Relaxed crystal structures

VSi2 (P6422), relaxed in PBE:
{"group": "P6_422", "cell": {"a": 4.565, "c": 6.369}, "sites": [["V", "3c", 0.5, 0, 0], ["Si", "6i", 0.1629, 0.3258, 0]]}

TiSi2 (P6422), relaxed in PBE:
{"group": "P6_422", "cell": {"a": 4.731, "c": 6.592}, "sites": [["Ti", "3c", 0.5, 0, 0], ["Si", "6i", 0.1622, 0.3244, 0]]}

RuAl2 (P6422), relaxed in PBE:
{"group": "P6_422", "cell": {"a": 4.689, "c": 6.649}, "sites": [["Ru", "3c", 0.5, 0, 0], ["Al", "6i", 0.1698, 0.3396, 0]]}

IrAl2 (P6422), relaxed in PBE:
{"group": "P6_422", "cell": {"a": 4.672, "c": 6.881}, "sites": [["Ir", "3c", 0.5, 0, 0], ["Al", "6i", 0.1698, 0.3396, 0]]}

OsAl2 (P6422), relaxed in PBE:
{"group": "P6_422", "cell": {"a": 4.685, "c": 6.696}, "sites": [["Os", "3c", 0.5, 0, 0], ["Al", "6i", 0.1681, 0.3362, 0]]}

TiPd2 (P6422), relaxed in PBE:
{"group": "P6_422", "cell": {"a": 4.834, "c": 6.899}, "sites": [["Ti", "3c", 0.5, 0, 0], ["Pd", "6i", 0.1684, 0.3368, 0]]}

TiPt2 (P6422), relaxed in PBE:
{"group": "P6_422", "cell": {"a": 4.866, "c": 6.914}, "sites": [["Ti", "3c", 0.5, 0, 0], ["Pt", "6i", 0.1675, 0.335, 0]]}

TiRh2 (P6422), relaxed in PBE:
{"group": "P6_422", "cell": {"a": 4.809, "c": 6.669}, "sites": [["Ti", "3c", 0.5, 0, 0], ["Rh", "6i", 0.1737, 0.3474, 0]]}

TaSi2 (P6422), relaxed in PBE:
{"group": "P6_422", "cell": {"a": 4.805, "c": 6.598}, "sites": [["Ta", "3c", 0.5, 0, 0], ["Si", "6i", 0.1589, 0.3178, 0]]}

ZrPd2 (P3112), no spin, relaxed in PBE:
{"group": "P3_112", "cell": {"a": 5.009, "c": 7.156}, "sites": [["Zr", "3a", 0.1473, 0.8527, "1/3"], ["Pd", "3a", 0.4687, 0.5313, "1/3"], ["Pd", "3a", 0.8028, 0.1972, "1/3"]]}
